Relaxed structures from a DFT study of F on S's site beside a vacancy of S across the layer in free-standing monolayer 2H-MoS2

They can include metastable forms and reference structures, such as a clean host or a free molecule. Learned potentials proposed many of the starting structures, and made any amorphous part.

A slab (FMo36S70, charge +1), relaxed in rev-vdW-DF2:
107
Lattice="19.0201 0 0 -9.5101 16.4719 0 0 0 19" pbc="T T F"
S 6.309 1.836 7.925
S 9.511 1.833 7.92
S 12.712 1.836 7.928
S 4.739 4.566 7.926
S 7.92 4.574 7.915
S 11.101 4.574 7.917
S 14.281 4.565 7.928
S -3.16 7.29 7.926
S 0 7.275 7.936
S 3.16 7.29 7.925
S 6.336 7.316 7.915
S 9.51 7.321 7.913
S 12.684 7.316 7.916
S -4.758 10.064 7.92
S -1.586 10.052 7.924
S 1.586 10.052 7.924
S 4.758 10.065 7.92
S 7.927 10.072 7.916
S 11.093 10.071 7.916
S -6.361 12.835 7.926
S -3.182 12.817 7.924
S 0 12.811 7.924
S 3.183 12.818 7.925
S 6.361 12.835 7.927
S 9.51 12.83 7.928
S -4.794 15.579 7.936
S -1.596 15.564 7.924
S 1.597 15.564 7.925
S 4.794 15.579 7.939
S 3.066 1.846 7.95
S 15.954 1.846 7.953
S -1.548 4.476 7.952
S 1.547 4.476 7.951
S -7.992 15.638 7.952
S 7.991 15.638 7.953
Mo 3.119 0.029 9.512
Mo 6.321 0.009 9.492
Mo 9.51 0.004 9.487
Mo 12.699 0.009 9.494
Mo 15.901 0.029 9.515
Mo 0 0.104 9.533
Mo -1.495 2.693 9.534
Mo 1.494 2.693 9.532
Mo 4.721 2.746 9.502
Mo 7.915 2.747 9.485
Mo 11.105 2.747 9.487
Mo 14.299 2.746 9.506
Mo 0 5.431 9.513
Mo -3.154 5.46 9.504
Mo 3.154 5.46 9.502
Mo 6.334 5.487 9.486
Mo 9.51 5.49 9.482
Mo 12.686 5.487 9.488
Mo -1.584 8.214 9.492
Mo 1.584 8.214 9.492
Mo 4.751 8.226 9.485
Mo 7.924 8.236 9.482
Mo 11.096 8.236 9.482
Mo 14.268 8.226 9.486
Mo -3.174 10.978 9.487
Mo 0 10.974 9.488
Mo 3.174 10.978 9.487
Mo 6.347 10.989 9.486
Mo 9.51 10.988 9.488
Mo 12.673 10.989 9.486
Mo -4.773 13.738 9.492
Mo -1.591 13.73 9.488
Mo 1.591 13.73 9.489
Mo 4.773 13.738 9.494
Mo -7.943 13.755 9.504
Mo 7.943 13.755 9.505
F 0.001 1.831 10.85
S 9.51 7.321 11.05
S 6.326 1.837 11.058
S 9.51 1.835 11.051
S 12.694 1.837 11.061
S 3.112 1.853 11.084
S 15.909 1.854 11.087
S -1.576 4.513 11.086
S 1.577 4.513 11.084
S 4.754 4.574 11.063
S 7.924 4.576 11.052
S 11.095 4.576 11.053
S 14.266 4.575 11.066
S -3.169 7.305 11.059
S 0 7.294 11.061
S 3.169 7.304 11.058
S 6.34 7.319 11.052
S 12.68 7.32 11.053
S -4.76 10.063 11.051
S -1.587 10.057 11.053
S 1.587 10.057 11.053
S 4.759 10.063 11.051
S 7.926 10.066 11.053
S 11.094 10.066 11.053
S -6.353 12.819 11.059
S -3.179 12.813 11.053
S 0 12.811 11.053
S 3.178 12.813 11.054
S 6.353 12.819 11.06
S 9.51 12.812 11.065
S -7.973 15.595 11.085
S -4.777 15.569 11.061
S -1.592 15.563 11.053
S 1.591 15.562 11.055
S 4.778 15.569 11.064
S 7.975 15.595 11.086

A slab (FMo36S70, net moment 1 μB), relaxed in rev-vdW-DF2:
107
Lattice="19.0201 0 0 -9.5101 16.4719 0 0 0 19" pbc="T T F"
S 3.09 1.833 7.934
S 6.315 1.833 7.92
S 9.51 1.831 7.911
S 12.707 1.835 7.92
S 15.933 1.841 7.94
S 4.738 4.56 7.924
S 7.92 4.573 7.907
S 11.101 4.573 7.908
S 14.281 4.562 7.926
S -3.159 7.283 7.917
S 0 7.269 7.923
S 3.158 7.282 7.915
S 6.335 7.315 7.904
S 9.51 7.323 7.901
S 12.685 7.316 7.906
S -1.585 10.048 7.909
S 1.585 10.048 7.907
S -4.757 10.064 7.906
S 4.758 10.064 7.904
S 7.927 10.078 7.9
S 11.094 10.078 7.901
S -6.358 12.843 7.912
S -3.178 12.815 7.91
S 0.001 12.808 7.908
S 3.18 12.816 7.908
S 6.361 12.845 7.911
S 9.511 12.847 7.911
S -4.78 15.575 7.926
S -1.592 15.561 7.913
S 1.595 15.562 7.913
S 4.784 15.578 7.926
S -7.977 15.659 7.933
S 7.989 15.663 7.938
S 1.554 4.448 7.961
S -1.559 4.454 7.961
Mo 3.145 0.025 9.507
Mo 6.331 0.004 9.485
Mo 9.511 0 9.477
Mo 12.692 0.005 9.484
Mo 15.88 0.029 9.506
Mo 0.015 0.147 9.504
Mo 1.546 2.644 9.545
Mo 4.732 2.739 9.501
Mo 7.919 2.745 9.477
Mo 11.101 2.746 9.478
Mo 14.287 2.742 9.504
Mo -0.002 5.432 9.5
Mo 3.157 5.456 9.499
Mo 6.336 5.486 9.478
Mo 9.51 5.492 9.472
Mo 12.683 5.488 9.48
Mo 15.862 5.459 9.502
Mo -4.751 8.227 9.473
Mo -1.582 8.213 9.479
Mo 1.582 8.212 9.477
Mo 4.75 8.226 9.471
Mo 7.924 8.241 9.467
Mo 11.095 8.242 9.468
Mo -6.345 10.995 9.469
Mo -3.171 10.977 9.472
Mo 0.001 10.971 9.472
Mo 3.172 10.977 9.47
Mo 6.346 10.996 9.468
Mo 9.511 10.998 9.469
Mo -4.764 13.736 9.48
Mo -1.587 13.726 9.475
Mo 1.589 13.726 9.474
Mo 4.767 13.738 9.478
Mo -7.941 13.768 9.488
Mo 7.944 13.769 9.487
Mo 17.47 2.663 9.556
F -0.002 1.844 10.849
S 9.51 1.831 11.043
S 7.926 4.577 11.042
S 11.093 4.577 11.043
S -3.169 7.309 11.048
S 0.001 7.291 11.047
S 3.168 7.305 11.046
S 6.34 7.324 11.037
S 9.509 7.327 11.034
S 12.679 7.325 11.039
S -4.759 10.067 11.035
S -1.585 10.055 11.038
S 1.587 10.055 11.037
S 4.76 10.066 11.033
S 7.927 10.075 11.033
S 11.093 10.075 11.035
S -6.354 12.826 11.042
S -3.173 12.808 11.04
S 0.002 12.805 11.038
S 3.176 12.809 11.038
S 6.355 12.828 11.041
S 9.51 12.827 11.045
S -1.585 15.555 11.044
S 1.588 15.555 11.044
S 3.148 1.837 11.097
S 6.338 1.832 11.053
S 12.682 1.832 11.054
S 15.869 1.837 11.1
S -1.574 4.528 11.081
S 1.572 4.517 11.073
S 4.756 4.574 11.057
S 14.261 4.576 11.06
S -7.971 15.608 11.067
S -4.763 15.56 11.056
S 4.767 15.561 11.054
S 7.977 15.612 11.062

A slab (FMo36S70, charge -1, net moment 2 μB), relaxed in rev-vdW-DF2:
107
Lattice="19.0201 0 0 -9.5101 16.4719 0 0 0 19" pbc="T T F"
S 3.065 1.844 7.948
S 6.306 1.833 7.92
S 9.511 1.831 7.912
S 12.715 1.833 7.922
S 1.544 4.477 7.949
S 4.729 4.56 7.929
S 7.917 4.572 7.911
S 11.105 4.572 7.912
S 14.291 4.56 7.931
S -3.155 7.289 7.921
S 0 7.286 7.928
S 3.155 7.29 7.92
S 6.333 7.315 7.911
S 9.511 7.321 7.908
S 12.688 7.314 7.912
S -4.756 10.065 7.912
S -1.585 10.056 7.911
S 1.585 10.056 7.911
S 4.757 10.066 7.911
S 7.927 10.076 7.912
S 11.094 10.076 7.912
S -6.36 12.84 7.921
S -3.178 12.816 7.911
S 0.001 12.811 7.909
S 3.179 12.817 7.912
S 6.36 12.84 7.922
S 9.51 12.842 7.931
S -7.99 15.641 7.95
S -4.784 15.573 7.928
S -1.593 15.561 7.911
S 1.595 15.562 7.912
S 4.785 15.574 7.93
S 15.956 1.844 7.951
S -1.544 4.477 7.95
S 7.99 15.642 7.951
Mo 3.141 0.017 9.507
Mo 6.33 0.001 9.483
Mo 9.511 -0.001 9.476
Mo 12.691 0.001 9.485
Mo 15.881 0.018 9.509
Mo 1.514 2.704 9.549
Mo 4.722 2.74 9.503
Mo 7.915 2.743 9.477
Mo 11.106 2.743 9.478
Mo 14.298 2.74 9.506
Mo -3.149 5.464 9.505
Mo 0 5.456 9.507
Mo 3.15 5.464 9.503
Mo 6.331 5.485 9.481
Mo 9.51 5.488 9.475
Mo 12.69 5.485 9.483
Mo -4.748 8.228 9.478
Mo -1.58 8.226 9.484
Mo 1.581 8.226 9.483
Mo 4.748 8.228 9.477
Mo 7.923 8.237 9.474
Mo 11.098 8.237 9.475
Mo -6.343 10.991 9.478
Mo -3.169 10.981 9.475
Mo 0 10.978 9.475
Mo 3.17 10.981 9.475
Mo 6.343 10.991 9.478
Mo 9.51 10.992 9.483
Mo -4.761 13.735 9.484
Mo -1.587 13.728 9.475
Mo 1.588 13.728 9.476
Mo 4.762 13.735 9.485
Mo -7.937 13.757 9.505
Mo 7.937 13.757 9.505
Mo 0.001 0.081 9.551
Mo -1.515 2.705 9.551
F 0 1.831 10.849
S 9.51 1.83 11.04
S 7.923 4.573 11.042
S 11.097 4.573 11.044
S 6.337 7.32 11.042
S 9.51 7.321 11.039
S 12.683 7.32 11.043
S -4.755 10.066 11.04
S -1.585 10.065 11.043
S 1.585 10.064 11.043
S 4.755 10.066 11.04
S 7.924 10.069 11.043
S 11.097 10.069 11.043
S -3.171 12.812 11.043
S 0 12.811 11.04
S 3.171 12.812 11.043
S -1.586 15.557 11.043
S 1.586 15.557 11.044
S 3.135 1.832 11.089
S 6.33 1.83 11.051
S 12.69 1.83 11.053
S 15.885 1.832 11.092
S -1.568 4.545 11.09
S 1.57 4.544 11.088
S 4.749 4.572 11.058
S 14.271 4.572 11.06
S -3.164 7.312 11.052
S 0.001 7.31 11.055
S 3.165 7.311 11.051
S -6.345 12.82 11.052
S 6.346 12.82 11.053
S 9.511 12.818 11.06
S -7.942 15.586 11.09
S -4.763 15.562 11.055
S 4.764 15.562 11.057
S 7.945 15.586 11.091

A slab (FMo36S70, charge -2, net moment 1 μB), relaxed in rev-vdW-DF2:
107
Lattice="19.0201 0 0 -9.5101 16.4719 0 0 0 19" pbc="T T F"
S 6.308 1.838 7.918
S 9.505 1.828 7.898
S 12.701 1.823 7.895
S 15.916 1.801 7.891
S 4.746 4.57 7.932
S 7.924 4.575 7.901
S 11.111 4.57 7.891
S 14.302 4.55 7.898
S -3.139 7.277 7.896
S 0.01 7.261 7.923
S 3.161 7.289 7.918
S 6.34 7.32 7.901
S 9.518 7.326 7.891
S 12.699 7.316 7.888
S -1.585 10.047 7.897
S 1.578 10.042 7.903
S -4.753 10.068 7.89
S 4.751 10.063 7.898
S 7.928 10.083 7.891
S 11.1 10.085 7.888
S -3.186 12.821 7.897
S -0.013 12.804 7.896
S 3.159 12.802 7.895
S 6.345 12.834 7.895
S -6.363 12.86 7.896
S 9.507 12.856 7.898
S 4.74 15.548 7.892
S -4.801 15.595 7.923
S -1.609 15.563 7.903
S 1.572 15.552 7.895
S 7.933 15.629 7.891
S 3.07 1.877 7.971
S -1.503 4.398 7.961
S 1.575 4.464 7.972
S -8.037 15.717 7.961
Mo 6.323 0.005 9.48
Mo 3.147 0.057 9.513
Mo 18.832 0.208 9.483
Mo 17.52 2.478 9.483
Mo 7.923 2.746 9.469
Mo 11.107 2.737 9.458
Mo 14.286 2.731 9.469
Mo 4.744 2.755 9.511
Mo -3.136 5.441 9.466
Mo 0.037 5.441 9.513
Mo 3.173 5.476 9.511
Mo 6.348 5.496 9.477
Mo 9.522 5.491 9.457
Mo 12.702 5.482 9.454
Mo -4.734 8.224 9.453
Mo -1.575 8.212 9.468
Mo 1.581 8.218 9.48
Mo 4.754 8.234 9.469
Mo 7.932 8.246 9.457
Mo 11.108 8.244 9.451
Mo -6.34 11.006 9.453
Mo -3.172 10.98 9.456
Mo -0.006 10.971 9.463
Mo 3.161 10.974 9.463
Mo 6.338 10.996 9.458
Mo 9.514 11.005 9.454
Mo -4.77 13.747 9.468
Mo -1.596 13.726 9.463
Mo 1.573 13.719 9.461
Mo 4.743 13.723 9.462
Mo -7.951 13.781 9.466
Mo 7.923 13.752 9.469
Mo -0.011 16.468 9.463
Mo 3.161 16.463 9.462
Mo 6.315 16.458 9.472
Mo 1.553 2.725 9.619
S 9.517 1.828 11.028
S 12.691 1.822 11.03
F 0.16 1.922 11.005
S -1.55 4.441 11.026
S 7.943 4.58 11.033
S 11.113 4.573 11.02
S 14.288 4.562 11.024
S -3.154 7.285 11.026
S 6.352 7.334 11.033
S 9.524 7.329 11.017
S 12.696 7.319 11.016
S -4.757 10.065 11.016
S -1.592 10.054 11.025
S 1.577 10.06 11.034
S 4.757 10.073 11.027
S 7.932 10.083 11.02
S 11.101 10.08 11.015
S -6.364 12.844 11.026
S -3.183 12.811 11.025
S -0.012 12.804 11.028
S 3.158 12.804 11.028
S 6.339 12.825 11.03
S 9.51 12.839 11.024
S 4.732 15.544 11.039
S -1.594 15.553 11.034
S 1.573 15.55 11.028
S -8.024 15.654 11.026
S 3.181 1.842 11.112
S 6.348 1.834 11.051
S 15.886 1.798 11.069
S 1.601 4.578 11.111
S 4.777 4.588 11.066
S -0.003 7.299 11.052
S 3.177 7.326 11.051
S -4.775 15.565 11.052
S 7.916 15.605 11.068
